Relaxed structures from a DFT study of a Si vacancy near the interface of SiO2 on the polar faces of 4H-SiC

They can include metastable forms and reference structures, such as a clean host or a free molecule. Learned potentials proposed many of the starting structures, and made any amorphous part.

A periodic cell (C182H16O126Si239, charge +1, net moment 1 μB), relaxed in HSE06:
563
Lattice="10.6704 11.089 0 -11.524 11.089 0 -0.8096 0.6209 25.9901" pbc="T T T"
C 4.046 4.613 0.516
C 3.625 15.713 0.518
C 3.165 7.61 0.641
C 0.964 5.283 0.742
C 6.145 6.842 0.722
C -4.952 6.853 0.723
C -2.829 9.018 0.714
C 8.263 9.009 0.738
C -3.566 12.12 0.742
C -6.601 12.705 0.664
C 4.509 12.711 0.665
C 0.536 16.373 0.744
C 2.724 18.706 0.658
C 1.871 2.353 0.799
C -1.09 3.028 0.832
C -1.918 6.053 0.822
C 0.181 8.276 0.819
C -5.8 9.805 0.798
C 5.314 9.805 0.815
C -8.792 10.545 0.797
C 2.322 10.547 0.776
C -0.672 11.187 0.779
C 10.41 11.167 0.83
C 7.535 12.118 0.769
C 1.461 13.454 0.771
C -1.512 14.121 0.799
C -4.503 14.958 0.786
C 6.601 14.967 0.799
C -2.348 17.134 0.82
C -0.258 19.358 0.851
Si 2.745 5.837 1.183
Si -7.91 13.965 1.249
Si 3.2 13.975 1.244
Si 2.317 16.929 1.185
Si -6.232 8.076 1.349
Si 4.871 8.072 1.344
Si -4.069 10.312 1.282
Si 7.041 10.315 1.314
Si -5.802 16.194 1.298
Si 5.302 16.208 1.307
Si 0.6 3.564 1.413
Si -2.365 4.306 1.412
Si -3.25 7.31 1.361
Si 1.894 8.806 1.355
Si -1.119 9.486 1.387
Si -7.072 11.029 1.382
Si 4.037 11.033 1.378
Si -10.078 11.724 1.431
Si 1.034 11.735 1.391
Si -4.937 13.244 1.36
Si 6.167 13.253 1.371
Si 0.178 14.646 1.391
Si -2.796 15.381 1.389
Si -3.68 18.385 1.358
Si 1.451 19.9 1.383
Si -1.561 20.55 1.433
Si -0.231 6.572 1.45
Si -1.894 12.434 1.506
Si 9.199 12.432 1.547
Si -0.668 17.652 1.458
C 2.747 5.832 3.135
C 2.311 16.921 3.137
C -3.229 7.31 3.244
C -6.237 8.067 3.233
C 4.878 8.06 3.227
C 1.908 8.795 3.242
C -4.071 10.3 3.2
C 7.058 10.301 3.241
C -4.94 13.22 3.245
C -7.918 13.968 3.177
C 3.193 13.977 3.171
C -5.813 16.175 3.197
C 5.292 16.192 3.208
C 0.614 3.6 3.286
C -2.366 4.345 3.283
C -0.224 6.564 3.302
C -1.099 9.509 3.267
C -7.075 11.023 3.259
C 4.045 11.027 3.257
C -10.077 11.727 3.313
C 1.046 11.742 3.27
C -1.924 12.458 3.34
C 6.168 13.23 3.256
C 0.192 14.672 3.268
C -2.798 15.416 3.261
C -0.662 17.624 3.324
C -3.669 18.369 3.253
C 1.446 19.893 3.282
C -1.547 20.542 3.345
C 9.174 12.447 3.384
Si 2.337 4.117 3.834
Si 4.443 6.328 3.825
Si -4.518 8.562 3.842
Si 6.588 8.562 3.835
Si -6.228 14.452 3.847
Si 1.911 15.2 3.824
Si -4.107 16.638 3.84
Si 4.011 17.423 3.829
Si -0.656 4.839 3.906
Si -3.667 5.587 3.864
Si 1.495 7.064 3.858
Si -1.522 7.795 3.895
Si -7.512 9.301 3.882
Si 3.609 9.3 3.87
Si 0.619 10.013 3.886
Si -2.377 10.733 3.904
Si -5.364 11.5 3.87
Si 5.757 11.508 3.879
Si -8.354 12.251 3.876
Si 2.763 12.257 3.863
Si -0.217 12.961 3.923
Si -3.235 13.693 3.889
Si 7.871 13.71 3.911
Si 4.881 14.467 3.852
Si -1.089 15.886 3.881
Si 1.061 18.149 3.855
Si -1.978 18.813 3.929
Si 0.207 1.894 3.952
Si 8.761 10.715 3.986
Si 0.136 21.097 3.965
C 2.347 4.13 5.742
C 4.462 6.341 5.727
C -4.533 8.563 5.74
C 6.639 8.559 5.727
C -6.217 14.457 5.745
C 4.887 14.464 5.75
C 1.909 15.209 5.734
C -4.081 16.646 5.726
C 4.003 17.434 5.73
C 1.02 18.174 5.744
C 0.205 1.921 5.818
C -0.657 4.856 5.781
C -3.665 5.594 5.752
C 1.496 7.074 5.751
C -1.521 7.806 5.775
C -7.552 9.31 5.771
C 3.629 9.3 5.761
C 0.627 10.023 5.778
C -2.379 10.742 5.782
C -5.368 11.492 5.759
C 5.799 11.489 5.765
C -8.354 12.256 5.773
C 2.775 12.253 5.763
C -0.224 12.97 5.795
C -3.235 13.695 5.768
C 7.876 13.715 5.786
C -1.102 15.902 5.755
C 8.901 10.678 5.899
C 0.002 21.129 5.895
Si -0.631 17.587 6.347
Si -3.678 18.36 6.312
Si -1.494 1.41 6.417
Si 0.643 3.647 6.394
Si -2.371 4.364 6.381
Si 2.765 5.848 6.386
Si -0.218 6.584 6.376
Si -3.245 7.328 6.366
Si -6.245 8.072 6.375
Si 4.9 8.06 6.371
Si 1.918 8.796 6.392
Si -1.086 9.526 6.402
Si -4.091 10.27 6.4
Si 7.094 10.265 6.42
Si -7.076 11.024 6.4
Si 4.068 11.02 6.395
Si 1.067 11.747 6.406
Si -10.06 11.78 6.435
Si -1.946 12.466 6.386
Si -4.948 13.21 6.38
Si 6.169 13.225 6.387
Si -7.919 13.98 6.395
Si 3.19 13.976 6.39
Si 0.219 14.692 6.381
Si -2.809 15.41 6.372
Si -5.807 16.185 6.359
Si 5.293 16.2 6.364
Si 2.322 16.927 6.386
Si 1.404 19.91 6.416
C -1.409 21.044 6.576
C -1.49 20.71 8.094
C -0.209 6.593 8.248
C -3.24 7.341 8.237
C 0.215 14.723 8.25
C -2.793 15.443 8.238
C -5.787 16.208 8.233
C 5.294 16.209 8.242
C -0.667 17.702 8.191
C -3.615 18.438 8.171
C -1.517 1.422 8.274
C 0.65 3.647 8.267
C -2.367 4.372 8.255
C 2.767 5.853 8.28
C -6.219 8.072 8.264
C 4.902 8.073 8.255
C -9.191 8.81 8.281
C 1.917 8.804 8.278
C -1.083 9.539 8.283
C -4.085 10.282 8.287
C 7.022 10.293 8.287
C -7.064 11.028 8.29
C 4.045 11.027 8.285
C -10.035 11.788 8.309
C 1.057 11.764 8.291
C -1.946 12.479 8.254
C -4.943 13.215 8.257
C 6.156 13.225 8.263
C -7.904 13.987 8.289
C 3.187 13.98 8.283
C 2.324 16.94 8.271
Si -1.934 6.129 8.827
Si -1.484 14.19 8.845
Si -4.533 14.945 8.831
Si 6.565 14.959 8.838
Si -2.362 17.201 8.802
Si -0.246 19.44 8.831
Si -3.188 20.171 8.831
Si -1.053 3.132 8.86
Si 1.058 5.363 8.917
Si -4.937 6.84 8.888
Si -7.913 7.575 8.915
Si 3.198 7.574 8.915
Si 0.204 8.309 8.903
Si -2.8 9.052 8.905
Si -5.79 9.79 8.924
Si 5.319 9.794 8.919
Si -8.764 10.541 8.921
Si 2.34 10.53 8.915
Si -11.751 11.309 8.904
Si -0.66 11.268 8.908
Si -3.649 12.008 8.917
Si 7.454 12.026 8.92
Si -6.641 12.747 8.944
Si 4.46 12.749 8.942
Si -9.607 13.515 8.937
Si 1.486 13.495 8.924
Si -7.484 15.709 8.919
Si 3.605 15.703 8.916
Si 0.624 16.443 8.89
Si -5.346 17.931 8.86
C -2.36 17.214 10.64
C -1.039 3.111 10.714
C -1.932 6.134 10.671
C -1.47 14.187 10.698
C -4.539 14.942 10.675
C 6.557 14.948 10.684
C -0.248 19.409 10.731
C -3.203 20.15 10.737
C 1.058 5.357 10.82
C -4.933 6.84 10.78
C -7.908 7.578 10.811
C 3.203 7.579 10.814
C 0.2 8.306 10.789
C -2.8 9.054 10.795
C -5.788 9.792 10.823
C 5.318 9.794 10.815
C -8.768 10.538 10.8
C 2.334 10.534 10.799
C -11.761 11.292 10.789
C -0.664 11.282 10.795
C -3.644 12.019 10.822
C 7.456 12.027 10.821
C -9.61 13.517 10.834
C 1.482 13.51 10.823
C -7.478 15.712 10.819
C 3.609 15.708 10.816
C 0.618 16.448 10.792
C -5.34 17.933 10.753
C -6.642 12.749 10.867
C 4.456 12.749 10.865
Si -2.364 4.369 11.093
Si -2.79 15.448 11.077
Si -5.326 5.104 11.385
Si -0.255 6.573 11.398
Si -3.215 7.309 11.386
Si -9.208 8.812 11.395
Si 1.903 8.809 11.416
Si -1.081 9.551 11.393
Si -4.076 10.288 11.439
Si 7.033 10.29 11.415
Si -10.048 11.781 11.405
Si 1.048 11.773 11.404
Si -4.916 13.261 11.448
Si 6.181 13.266 11.45
Si 0.175 14.721 11.445
Si -5.743 16.195 11.375
Si 2.335 16.944 11.442
Si -0.688 17.671 11.363
Si -3.627 18.406 11.353
Si -1.505 20.651 11.375
Si -1.507 1.443 11.453
Si 0.607 3.638 11.463
Si 2.771 5.856 11.453
Si -6.198 8.07 11.461
Si 4.911 8.071 11.451
Si -7.074 11.008 11.481
Si 4.028 11.008 11.478
Si -1.935 12.52 11.451
Si -7.917 14.004 11.503
Si 3.175 14 11.498
C -2.358 4.35 12.814
C -2.781 15.438 12.797
C -3.616 18.374 13.246
C -1.504 20.658 13.239
C -5.28 5.09 13.261
C -0.284 6.542 13.294
C -3.197 7.278 13.278
C -9.226 8.804 13.269
C 1.882 8.806 13.286
C -1.079 9.567 13.259
C -4.077 10.29 13.324
C 7.029 10.287 13.303
C -10.046 11.78 13.257
C 1.052 11.776 13.257
C -5.7 16.185 13.252
C 2.354 16.956 13.342
C -0.711 17.636 13.26
C -1.512 1.463 13.423
C 0.565 3.638 13.409
C 2.789 5.87 13.353
C -6.18 8.064 13.397
C 4.926 8.063 13.389
C -7.078 10.989 13.398
C 4.025 10.988 13.398
C -1.939 12.552 13.423
C -4.899 13.278 13.375
C 6.196 13.277 13.376
C 0.138 14.727 13.394
C -7.937 14.023 13.46
C 3.156 14.02 13.456
Si -0.904 4.804 13.844
Si -3.46 5.446 13.789
Si -1.501 7.824 13.841
Si -1.327 15.897 13.822
Si -3.88 16.542 13.769
Si -1.924 18.916 13.818
Si -2.741 2.892 13.871
Si -6.544 6.306 13.912
Si 4.561 6.309 13.913
Si 1.423 7.082 13.891
Si 6.671 8.535 13.936
Si -10.479 10.057 13.868
Si 0.62 10.055 13.878
Si -2.367 10.784 13.926
Si 8.733 10.783 13.914
Si -3.164 13.985 13.862
Si 0.991 18.171 13.874
Si 0.226 1.884 13.99
Si 2.248 4.209 14.041
Si -4.434 8.535 13.956
Si -7.547 9.222 14.022
Si 3.561 9.222 14.027
Si -5.354 11.529 13.963
Si 5.75 11.526 13.956
Si -8.362 12.247 13.959
Si 2.737 12.244 13.958
Si -0.2 12.972 13.985
Si -6.17 14.518 13.952
Si 4.922 14.513 13.955
Si 1.818 15.295 14.033
C -2.379 4.416 15.13
C -2.798 15.52 15.112
H 1.265 7.154 15.338
H 0.821 18.236 15.32
O -1.979 19.035 15.446
O -6.311 6.168 15.539
O 4.802 6.173 15.539
O -1.559 7.952 15.469
O -10.43 10.22 15.511
O 0.671 10.223 15.52
O 8.74 10.512 15.541
O 0.424 1.662 15.646
O -4.106 8.569 15.583
O 7 8.561 15.564
O -7.787 8.94 15.634
O 3.332 8.94 15.642
O -2.362 10.519 15.554
O -5.463 11.546 15.576
O 5.653 11.538 15.572
O -8.576 12.123 15.585
O 2.526 12.122 15.585
O 0.004 12.757 15.643
O -6.001 14.735 15.579
O 5.085 14.728 15.583
O 1.558 15.582 15.645
O 1.989 4.496 15.653
Si -2.611 9.009 16.121
Si -3.03 20.09 16.105
H -2.397 4.455 16.215
Si -10 11.636 16.211
Si 1.101 11.64 16.214
H -2.814 15.564 16.197
Si -6.336 16.015 16.511
Si 4.752 16.012 16.51
H -0.705 1.773 17.093
Si 2.399 5.143 17.09
O 2.442 6.757 17.079
Si -8.032 8.25 17.099
Si 3.073 8.253 17.106
Si -5.31 11.844 17.142
Si 5.793 11.84 17.14
H -1.131 12.862 17.087
Si 1.965 16.23 17.084
O 2.005 17.844 17.071
O -4.08 12.868 17.325
O 7.02 12.866 17.331
O -7.645 15.667 17.389
O 3.444 15.666 17.389
O -4.836 5.289 17.644
O -5.255 16.375 17.648
O -2.347 8.946 17.686
O 4.456 12.547 17.735
O -6.644 12.554 17.74
O -2.769 20.025 17.671
O -6.575 8.197 17.78
O 4.526 8.197 17.795
O -9.883 11.492 17.809
O 1.216 11.497 17.814
O -5.036 10.409 17.851
O 6.067 10.406 17.851
O -1.513 12.634 17.942
O -1.085 1.552 17.951
O 2.072 9.104 18.05
O -9.028 9.099 18.051
O 1.509 4.598 18.324
O 1.076 15.684 18.319
Si -2.921 13.246 18.385
Si 8.176 13.252 18.391
O -2.39 3.785 18.508
O -2.812 14.867 18.506
Si -5.528 9.073 18.628
Si 5.576 9.075 18.635
O -2.152 6.483 18.717
O -2.579 17.566 18.698
Si -2.715 7.99 18.931
Si -9.624 10.322 18.929
Si 1.474 10.323 18.932
Si -3.135 19.073 18.92
O -4.326 8.073 19.028
O -4.745 19.164 19.029
Si -6.978 13.311 19.137
Si 4.121 13.309 19.13
Si -5.23 5.042 19.238
Si -5.651 16.131 19.242
O -8.539 13.701 19.271
O 2.561 13.701 19.265
O -6.048 14.579 19.404
O 5.051 14.576 19.393
Si -2.413 5.075 19.488
Si -2.833 16.162 19.479
Si 1.881 3.716 19.646
Si 1.455 14.804 19.642
H -6.284 5.935 19.71
O 0.071 10.021 19.664
H -6.7 17.029 19.714
O -0.357 21.111 19.659
O -3.35 12.546 19.78
O 7.751 12.561 19.792
O -6.236 9.561 19.98
O 4.873 9.567 19.989
O -3.891 5.234 20.126
O -8.586 10.662 20.146
O 2.516 10.66 20.148
O -4.308 16.32 20.125
O 0.524 3.016 20.183
O 0.1 14.101 20.18
O -2.474 19.68 20.247
O -2.061 8.605 20.258
O -6.569 12.259 20.283
O 4.53 12.261 20.28
O -1.743 15.942 20.642
O -1.331 4.841 20.658
Si -7.04 10.769 20.66
Si 4.061 10.773 20.663
Si -1.011 9.689 20.817
Si -1.435 20.772 20.811
O 2.433 4.658 20.874
O 2.005 15.748 20.87
Si -0.517 3.593 21.294
O -1.85 10.978 21.319
O 9.242 10.966 21.313
Si 8.252 12.249 21.288
Si -2.852 12.253 21.281
Si -0.943 14.688 21.284
O -1.983 13.551 21.733
O -1.541 2.446 21.756
O 1.052 6.693 21.769
O 0.632 17.785 21.773
O -0.254 9.001 22.076
O -0.674 20.093 22.072
Si 1.653 5.242 22.174
O -6.579 10.679 22.212
O 4.518 10.689 22.218
O -4.176 12.029 22.21
O 6.93 12.019 22.219
Si 1.228 16.33 22.173
O 0.414 4.213 22.488
O -0.015 15.304 22.483
Si 0.188 7.625 22.768
Si -0.235 18.718 22.769
Si -5.475 11.522 23.063
Si 5.628 11.521 23.069
O -1.124 6.771 23.233
O -1.55 17.869 23.23
O 2.532 5.49 23.512
O 2.105 16.573 23.514
O -6.312 12.638 23.853
O 4.809 12.651 23.857
O 1.138 7.913 24.055
O -2.695 15.54 24.134
O 0.706 19.007 24.063
O -2.265 4.438 24.154
O -7.419 14.771 24.245
O -6.026 5.985 24.335
O -7.179 8.17 24.307
O -4.431 8.236 24.313
O 3.93 8.168 24.293
O -4.93 10.643 24.293
O 6.161 10.635 24.302
O -1.77 13.104 24.336
O 3.691 14.779 24.252
O -6.455 17.064 24.338
O -4.853 19.319 24.326
O -1.332 2.008 24.384
O -8.719 10.111 24.376
O 2.386 10.105 24.358
O -2.385 10.361 24.364
O -11.111 11.217 24.391
O 0.003 11.238 24.358
O -8.916 12.659 24.403
O 2.207 12.659 24.389
O -2.82 21.445 24.39
Si -1.506 5.858 24.501
Si -1.933 16.954 24.494
Si -7.856 16.246 24.617
Si 3.247 16.254 24.618
Si -5.79 7.506 24.846
Si 5.309 7.497 24.843
Si 2.434 8.55 24.78
Si -8.673 8.555 24.794
Si -3.788 9.664 24.848
Si -7.456 13.275 24.767
Si 3.659 13.282 24.767
Si 7.302 9.661 24.866
Si -9.609 11.309 24.944
Si 1.504 11.311 24.923
Si -1.464 11.614 24.905
Si 9.623 11.602 24.947
Si -2.299 3.101 25.098
Si -2.729 14.194 25.065
O -0.101 5.644 25.324
O -0.53 16.747 25.324
O -2.542 6.75 25.381
O -4.08 13.219 25.358
O 7.025 13.206 25.385
O -2.964 17.846 25.382
H 0.971 2.967 25.695
H -0.646 8.85 25.715
H -6.643 10.438 25.695
H 4.496 10.446 25.711
H 0.572 14.081 25.667
H -5.286 15.563 25.682
H 5.823 15.576 25.695
H -1.094 19.944 25.747
